Relaxed structures: Hg0.3125Zn0.6875Se0.375Te0.625/ZnTe on ZnTe(110)

Each layer is strained to the substrate's lattice, and an alloy is one quasirandom cell.

Bulk Hg0.3125Zn0.6875Se0.375Te0.625, strained in its (110) plane (5 Hg, 6 Se, 10 Te and 11 Zn atoms), relaxed in r2SCAN+rVV10:
32
Lattice="8.6083 0 0 0 12.174 0 0 0 8.5548" pbc="T T T"
Te 6.451 4.402 0.963
Hg 4.156 5.991 1.023
Hg 0.101 6.061 1.023
Te 2.151 10.808 0.98
Zn 4.305 0.14 1.148
Se 2.12 4.278 1.115
Te 6.478 10.758 1.112
Zn 0.018 0.136 1.166
Zn 2.141 2.931 3.236
Te 4.402 7.638 3.243
Zn 6.503 9.187 3.227
Se 0.149 1.437 3.256
Se 4.16 1.458 3.255
Hg 6.468 2.878 3.286
Hg 2.133 9.225 3.275
Te 8.536 7.537 3.36
Zn 0.099 0.03 5.287
Zn 4.204 0.033 5.284
Se 2.03 4.382 5.333
Te 6.46 10.775 5.318
Se 6.573 4.491 5.436
Zn 0.025 5.87 5.394
Hg 4.259 5.889 5.407
Se 2.151 10.844 5.412
Zn 6.466 2.985 7.335
Te 0.055 7.705 7.333
Zn 2.141 9.337 7.342
Te 4.277 1.564 7.444
Te 0.01 1.524 7.466
Zn 2.118 3.089 7.483
Te 4.274 7.81 7.458
Zn 6.495 9.243 7.478

A superlattice of the two layers (10 Hg, 12 Se, 52 Te and 54 Zn atoms), relaxed in r2SCAN:
128
Lattice="8.6083 0 0 0 12.174 0 0 0 34.3263" pbc="T T T"
Te 6.449 4.349 0.997
Hg 0.092 5.999 1.017
Hg 4.171 5.958 0.959
Te 2.16 10.763 0.99
Te 6.476 10.713 1.13
Zn 0.017 0.086 1.168
Zn 4.318 0.085 1.188
Se 2.132 4.248 1.192
Te 4.399 7.59 3.206
Zn 6.504 9.128 3.239
Se 0.16 1.377 3.27
Se 4.165 1.41 3.285
Hg 6.483 2.816 3.321
Zn 2.144 2.881 3.293
Hg 2.134 9.185 3.297
Te 8.542 7.488 3.362
Te 6.464 10.722 5.323
Zn 0.104 12.15 5.307
Zn 4.211 12.159 5.308
Se 2.041 4.348 5.353
Zn 0.028 5.826 5.407
Hg 4.269 5.869 5.397
Se 2.158 10.795 5.436
Se 6.578 4.452 5.453
Zn 6.489 2.963 7.368
Te 0.064 7.652 7.355
Zn 2.148 9.289 7.367
Te 0.027 1.486 7.474
Te 4.301 1.526 7.456
Zn 2.142 3.045 7.49
Te 4.282 7.756 7.474
Zn 6.506 9.184 7.473
Te 6.464 4.364 9.561
Hg 0.103 6.039 9.632
Hg 4.174 5.965 9.632
Te 2.162 10.759 9.561
Zn 0.021 0.082 9.716
Zn 4.325 0.085 9.7
Se 2.131 4.251 9.661
Te 6.488 10.703 9.663
Se 0.163 1.377 11.812
Se 4.168 1.403 11.806
Zn 2.148 2.88 11.756
Zn 6.504 9.165 11.801
Hg 6.482 2.823 11.885
Te 4.406 7.613 11.853
Hg 2.145 9.218 11.891
Te 8.544 7.523 11.962
Se 2.045 4.366 13.802
Zn 0.11 0.004 13.87
Zn 4.212 0.014 13.856
Te 6.467 10.744 13.889
Se 6.582 4.449 14.024
Zn 0.027 5.828 13.982
Hg 4.277 5.873 14.037
Se 2.162 10.802 14.062
Zn 2.145 3.095 15.926
Te 0.022 1.543 16.017
Te 4.308 1.586 15.98
Zn 6.488 3.067 16.029
Te 0.051 7.604 15.981
Zn 6.51 9.146 15.992
Zn 2.143 9.25 15.982
Te 4.296 7.72 16.136
Zn 4.312 0.046 18.132
Te 2.158 4.606 18.117
Zn 0.014 0.038 18.176
Te 6.464 4.628 18.16
Zn 4.299 6.138 18.234
Zn 0.02 6.151 18.175
Te 2.158 10.698 18.184
Te 6.471 10.685 18.156
Te 4.304 1.564 20.298
Te 8.603 1.575 20.317
Zn 2.152 3.094 20.284
Zn 6.452 3.098 20.3
Te 8.604 7.658 20.329
Zn 2.151 9.177 20.334
Zn 6.453 9.186 20.327
Te 4.301 7.656 20.372
Zn 4.282 0.049 22.459
Zn 8.587 0.051 22.466
Te 2.133 4.597 22.466
Te 6.436 4.597 22.472
Zn 4.281 6.117 22.504
Zn 8.585 6.119 22.465
Te 2.133 10.706 22.473
Te 6.439 10.706 22.477
Te 4.29 1.555 24.627
Te 8.599 1.555 24.633
Zn 2.142 3.08 24.63
Zn 6.448 3.066 24.619
Te 4.292 7.662 24.63
Te 8.598 7.653 24.613
Zn 2.141 9.182 24.622
Zn 6.451 9.183 24.629
Zn 8.584 6.115 26.748
Zn 4.281 0.042 26.793
Zn 8.586 0.042 26.796
Te 2.13 4.594 26.797
Te 6.434 4.599 26.759
Zn 4.277 6.114 26.75
Te 2.131 10.697 26.771
Te 6.437 10.694 26.791
Te 4.298 1.572 28.945
Te 8.597 1.574 28.945
Zn 6.451 3.097 28.919
Te 4.295 7.632 28.896
Te 8.598 7.629 28.902
Zn 2.144 9.142 28.893
Zn 6.449 9.153 28.931
Zn 2.147 3.095 28.981
Zn 4.276 6.115 31.038
Te 2.131 10.703 31.009
Zn 4.278 0.031 31.089
Zn 8.587 0.031 31.085
Te 6.443 4.607 31.074
Zn -0.001 6.114 31.052
Te 6.437 10.69 31.08
Te 2.141 4.58 31.181
Zn 6.451 2.971 33.129
Te 0.011 7.711 33.148
Te 4.284 7.714 33.123
Zn 2.149 9.236 33.174
Te 0.006 1.512 33.261
Te 4.289 1.507 33.271
Zn 6.453 9.216 33.271
Zn 2.148 3.047 33.369
